Relaxed crystal structures

InCrTeO6 (P-31c), relaxed in r2SCAN+U:
{"group": "P-31c", "cell": {"a": 5.097, "c": 9.161}, "sites": [["In", "2b", 0, 0, 0], ["Cr", "2c", "1/3", "2/3", 0.25], ["Te", "2d", "2/3", "1/3", 0.25], ["O", "12i", 0.0077, 0.3594, 0.6351]]}

PdCrO4 (C2/c), relaxed in r2SCAN+U:
{"group": "C2/c", "cell": {"a": 8.984, "b": 4.344, "c": 9.029, "beta": 89.8}, "sites": [["Pd", "4c", 0.25, 0.25, 0], ["Cr", "4e", 0, 0.5109, 0.25], ["O", "8f", 0.0679, 0.2872, 0.1183], ["O", "8f", 0.1318, 0.7347, 0.3181]]}

Au2Cr3O12 (I41/a), relaxed in r2SCAN+U:
{"group": "I4_1/a", "origin": 2, "cell": {"a": 9.794, "c": 18.8}, "sites": [["Au", "8c", 0, 0, 0], ["Cr", "4a", 0, 0.25, 0.125], ["Cr", "8e", 0, 0.25, 0.899], ["O", "16f", 0.0603, 0.1238, 0.0763], ["O", "16f", 0.899, 0.1503, 0.954], ["O", "16f", 0.0963, 0.1566, 0.8526]]}

AuCrO2 (R-3m), relaxed in r2SCAN+U:
{"group": "R-3m", "cell": {"a": 3.019, "c": 18.325}, "sites": [["Au", "3a", 0, 0, 0], ["Cr", "3b", 0, 0, 0.5], ["O", "6c", 0, 0, 0.1133]]}

Cu3Cr2IrO6 (C2/m), relaxed in r2SCAN+U:
{"group": "C2/m", "cell": {"a": 5.232, "b": 9.061, "c": 5.972, "beta": 107.01}, "sites": [["Ir", "2a", 0, 0, 0], ["Cr", "4g", 0, 0.3333, 0], ["Cu", "2d", 0, 0.5, 0.5], ["Cu", "4h", 0, 0.1693, 0.5], ["O", "4i", 0.4033, 0, 0.1783], ["O", "8j", 0.8876, 0.1717, 0.1783]]}

Pt2AuCrO6 (C2/m), relaxed in r2SCAN+U:
{"group": "C2/m", "cell": {"a": 5.348, "b": 9.209, "c": 6.212, "beta": 105.61}, "sites": [["Cr", "2a", 0, 0, 0], ["Pt", "4g", 0, 0.3304, 0], ["Au", "2d", 0, 0.5, 0.5], ["O", "4i", 0.3802, 0, 0.1645], ["O", "8j", 0.8845, 0.1658, 0.1596]]}

CrIrWO6 (P42nm), relaxed in r2SCAN+U:
{"group": "P4_2nm", "cell": {"a": 4.63, "c": 8.962}, "sites": [["W", "2a", 0, 0, 0], ["Ir", "2a", 0, 0, 0.3287], ["Cr", "2a", 0, 0, 0.6635], ["O", "4c", 0.2986, 0.2986, 0.0001], ["O", "4c", 0.3086, 0.3086, 0.3371], ["O", "4c", 0.2968, 0.2968, 0.6533]]}

Cr2IrNb3O12 (I41md), relaxed in r2SCAN+U:
{"group": "I4_1md", "cell": {"a": 6.651, "c": 17.987}, "sites": [["Ir", "4a", 0, 0, 0.0032], ["Nb", "4a", 0, 0, 0.1616], ["Cr", "4a", 0, 0, 0.3325], ["Nb", "4a", 0, 0, 0.496], ["Cr", "4a", 0, 0, 0.6662], ["Nb", "4a", 0, 0, 0.8306], ["O", "8b", 0, 0.302, 0.0042], ["O", "8b", 0, 0.3018, 0.1674], ["O", "8b", 0, 0.2908, 0.3373], ["O", "8b", 0, 0.3054, 0.5], ["O", "8b", 0, 0.3003, 0.6696], ["O", "8b", 0, 0.3055, 0.8345]]}

CrNbO4 (Cmmm), relaxed in r2SCAN+U:
{"group": "Cmmm", "cell": {"a": 6.579, "b": 6.468, "c": 3.061}, "sites": [["Cr", "2a", 0, 0, 0], ["Nb", "2c", 0.5, 0, 0.5], ["O", "4g", 0.3047, 0, 0], ["O", "4j", 0, 0.1967, 0.5]]}

Cr5IrTa6O24 (P2/m), relaxed in r2SCAN+U:
{"group": "P2/m", "cell": {"a": 9.239, "b": 9.217, "c": 4.623, "beta": 90.91}, "sites": [["Ir", "1a", 0, 0, 0], ["Cr", "2i", 0, 0.3355, 0], ["Cr", "1d", 0.5, 0, 0], ["Cr", "2j", 0.5, 0.3338, 0], ["Ta", "2n", 0.2495, 0.5, 0.503], ["Ta", "4o", 0.2521, 0.1676, 0.4986], ["O", "2m", 0.1532, 0, 0.6892], ["O", "4o", 0.1536, 0.333, 0.6957], ["O", "2m", 0.6535, 0, 0.6964], ["O", "4o", 0.6515, 0.3345, 0.6933], ["O", "4o", 0.0999, 0.1725, 0.1971], ["O", "2n", 0.0987, 0.5, 0.199], ["O", "4o", 0.5975, 0.1666, 0.1968], ["O", "2n", 0.5987, 0.5, 0.1951]]}

Cr7IrTa8O32 (P-1), relaxed in r2SCAN+U:
{"group": "P-1", "cell": {"a": 12.287, "b": 12.942, "c": 5.525, "alpha": 54.16, "beta": 56.15, "gamma": 89.99}, "sites": [["Ir", "1a", 0, 0, 0], ["Cr", "1d", 0.5, 0, 0], ["Cr", "1c", 0, 0.5, 0], ["Cr", "1e", 0.5, 0.5, 0], ["Cr", "2i", 0.2519, -0.0002, 0.0017], ["Cr", "2i", 0.2499, 0.4997, 0.0002], ["Ta", "2i", 0.1441, 0.2693, 0.9259], ["Ta", "2i", 0.643, 0.2675, 0.9313], ["Ta", "2i", 0.1415, 0.7662, 0.9321], ["Ta", "2i", 0.6404, 0.7665, 0.9325], ["O", "2i", 0.3632, 0.3907, 0.0472], ["O", "2i", 0.8637, 0.3913, 0.0448], ["O", "2i", 0.364, 0.8899, 0.0477], ["O", "2i", 0.8585, 0.8892, 0.049], ["O", "2i", 0.3642, 0.0865, 0.0473], ["O", "2i", 0.8586, 0.0869, 0.0466], ["O", "2i", 0.3629, 0.5854, 0.0481], ["O", "2i", 0.8635, 0.5857, 0.047], ["O", "2i", 0.1437, 0.1559, 0.3794], ["O", "2i", 0.6428, 0.1542, 0.3852], ["O", "2i", 0.1425, 0.6526, 0.3876], ["O", "2i", 0.6416, 0.6526, 0.3874], ["O", "2i", 0.4146, 0.1539, 0.3865], ["O", "2i", 0.9146, 0.1532, 0.3836], ["O", "2i", 0.4139, 0.6529, 0.3864], ["O", "2i", 0.9143, 0.6543, 0.3866]]}

Cr7IrNb8O32 (P-1), relaxed in r2SCAN+U:
{"group": "P-1", "cell": {"a": 12.298, "b": 12.925, "c": 5.514, "alpha": 54.14, "beta": 56.02, "gamma": 89.99}, "sites": [["Ir", "1a", 0, 0, 0], ["Cr", "1d", 0.5, 0, 0], ["Cr", "1c", 0, 0.5, 0], ["Cr", "1e", 0.5, 0.5, 0], ["Cr", "2i", 0.2521, 0.9999, 0.0013], ["Cr", "2i", 0.2499, 0.4997, 0.0005], ["Nb", "2i", 0.1503, 0.2756, 0.9012], ["Nb", "2i", 0.65, 0.2745, 0.9033], ["Nb", "2i", 0.1483, 0.7728, 0.9053], ["Nb", "2i", 0.6469, 0.7731, 0.906], ["O", "2i", 0.3617, 0.3896, 0.0532], ["O", "2i", 0.8617, 0.3898, 0.0528], ["O", "2i", 0.3621, 0.8884, 0.0556], ["O", "2i", 0.8572, 0.888, 0.0559], ["O", "2i", 0.3624, 0.0842, 0.054], ["O", "2i", 0.8573, 0.0845, 0.0539], ["O", "2i", 0.3611, 0.5833, 0.0554], ["O", "2i", 0.8616, 0.5833, 0.0545], ["O", "2i", 0.1422, 0.1559, 0.3797], ["O", "2i", 0.6415, 0.1543, 0.384], ["O", "2i", 0.141, 0.6527, 0.3872], ["O", "2i", 0.6405, 0.653, 0.387], ["O", "2i", 0.4164, 0.154, 0.3857], ["O", "2i", 0.9159, 0.1531, 0.384], ["O", "2i", 0.4158, 0.6532, 0.3855], ["O", "2i", 0.9159, 0.6546, 0.3853]]}

Cr7IrTa8O32 (P1), relaxed in r2SCAN+U:
{"group": "P1", "cell": {"a": 12.049, "b": 13.226, "c": 5.556, "alpha": 53.51, "beta": 57.18, "gamma": 90}, "sites": [["Ir", "1a", 0.0041, 0, 0.0016], ["Cr", "1a", 0.4984, 0, -0.0002], ["Cr", "1a", 0, 0.4996, 0.0014], ["Cr", "1a", 0.4997, 0.5005, -0.0003], ["Cr", "1a", 0.1245, 0.2534, 0.0017], ["Cr", "1a", 0.6239, 0.2492, 0.0048], ["Cr", "1a", 0.126, 0.7474, -0.0035], ["Cr", "1a", 0.6249, 0.75, -0.0002], ["Ta", "1a", 0.2401, 0.0003, -0.0003], ["Ta", "1a", 0.743, -0.0001, 0.0013], ["Ta", "1a", 0.247, 0.5003, -0.0001], ["Ta", "1a", 0.7449, 0.4998, 0.0015], ["Ta", "1a", 0.3732, 0.2512, -0.0108], ["Ta", "1a", 0.8701, 0.2512, 0], ["Ta", "1a", 0.3692, 0.7516, 0.001], ["Ta", "1a", 0.8683, 0.7463, 0.0118], ["O", "1a", 0.1301, 0.1056, 0.0031], ["O", "1a", 0.3742, 0.0977, -0.0026], ["O", "1a", 0.6264, 0.0984, 0.0036], ["O", "1a", 0.8737, 0.0987, 0.003], ["O", "1a", 0.1275, 0.402, 0.0026], ["O", "1a", 0.3762, 0.4031, -0.0035], ["O", "1a", 0.6272, 0.4006, 0.0029], ["O", "1a", 0.8747, 0.4019, 0.0017], ["O", "1a", 0.128, 0.598, -0.0014], ["O", "1a", 0.3754, 0.5988, -0.0006], ["O", "1a", 0.6287, 0.5994, -0.001], ["O", "1a", 0.874, 0.5963, 0.0047], ["O", "1a", 0.1312, 0.8948, -0.0025], ["O", "1a", 0.3738, 0.9032, -0.0013], ["O", "1a", 0.6283, 0.9015, -0.0019], ["O", "1a", 0.8735, 0.9006, 0.0035], ["O", "1a", 0.1577, 0.154, 0.3908], ["O", "1a", 0.4001, 0.1519, 0.3929], ["O", "1a", 0.6534, 0.1513, 0.3973], ["O", "1a", 0.9017, 0.153, 0.3943], ["O", "1a", 0.1537, 0.6497, 0.3962], ["O", "1a", 0.4022, 0.6529, 0.3904], ["O", "1a", 0.6527, 0.6506, 0.3977], ["O", "1a", 0.903, 0.6507, 0.3939], ["O", "1a", 0.0976, 0.3489, 0.6097], ["O", "1a", 0.3519, 0.3513, 0.6017], ["O", "1a", 0.5992, 0.3477, 0.6088], ["O", "1a", 0.8509, 0.3486, 0.6068], ["O", "1a", 0.0966, 0.8472, 0.607], ["O", "1a", 0.3523, 0.848, 0.6023], ["O", "1a", 0.5981, 0.8482, 0.6083], ["O", "1a", 0.8517, 0.8464, 0.6125]]}

Cr7IrTa8O32 (P1), relaxed in r2SCAN+U:
{"group": "P1", "cell": {"a": 12.15, "b": 13.045, "c": 5.553, "alpha": 54.06, "beta": 56.81, "gamma": 89.97}, "sites": [["Ta", "1a", 0, 0, 0], ["Cr", "1a", 0.496, -0.0053, 0.0143], ["Cr", "1a", -0.0058, 0.4874, 0.0306], ["Cr", "1a", 0.492, 0.4919, 0.0232], ["Cr", "1a", 0.2499, -0.0037, 0.0082], ["Cr", "1a", 0.7414, -0.0079, 1.024], ["Cr", "1a", 0.2458, 0.4905, 0.0151], ["Cr", "1a", 0.7412, 0.491, 0.0256], ["Ir", "1a", 0.117, 0.2463, 1.0165], ["Ta", "1a", 0.8711, 0.7372, 0.0185], ["Ta", "1a", 0.6185, 0.237, 1.0428], ["Ta", "1a", 0.3737, 0.7466, 0.0019], ["Ta", "1a", 0.1187, 0.7345, 1.028], ["Ta", "1a", 0.8839, 0.2514, 0.0129], ["Ta", "1a", 0.6116, 0.7365, 1.0462], ["Ta", "1a", 0.3776, 0.2535, -0.0222], ["O", "1a", 0.3735, 0.3975, 0.0044], ["O", "1a", 0.6174, 0.5899, 1.0299], ["O", "1a", 0.8699, 0.397, 0.0162], ["O", "1a", 0.1182, 0.5902, 1.023], ["O", "1a", 0.3725, 0.8971, 0.0074], ["O", "1a", 0.6158, 0.0877, 1.0331], ["O", "1a", 0.8713, 0.8939, 0.0177], ["O", "1a", 0.1159, 0.0885, 1.0219], ["O", "1a", 0.3718, 0.0937, 0.0087], ["O", "1a", 0.6168, 0.8907, 1.033], ["O", "1a", 0.8711, 0.0906, 0.023], ["O", "1a", 0.1153, 0.8923, 1.0253], ["O", "1a", 0.3733, 0.5972, 0.0031], ["O", "1a", 0.617, 0.3928, 1.0274], ["O", "1a", 0.8688, 0.5916, 0.018], ["O", "1a", 0.1199, 0.3994, 1.0152], ["O", "1a", 0.1492, 0.1457, 0.4109], ["O", "1a", 0.8404, 0.8395, 0.6319], ["O", "1a", 0.6497, 0.1448, 0.4127], ["O", "1a", 0.339, 0.8414, 0.6272], ["O", "1a", 0.148, 0.6471, 0.4064], ["O", "1a", 0.8404, 0.3381, 0.6381], ["O", "1a", 0.6496, 0.646, 0.4101], ["O", "1a", 0.3459, 0.3454, 0.6124], ["O", "1a", 0.3964, 0.1468, 0.4031], ["O", "1a", 0.5943, 0.84, 0.6335], ["O", "1a", 0.8852, 0.1395, 0.4379], ["O", "1a", 0.0926, 0.8399, 0.6293], ["O", "1a", 0.3948, 0.647, 0.406], ["O", "1a", 0.5949, 0.3401, 0.628], ["O", "1a", 0.8956, 0.6447, 0.411], ["O", "1a", 0.0966, 0.3482, 0.5993]]}
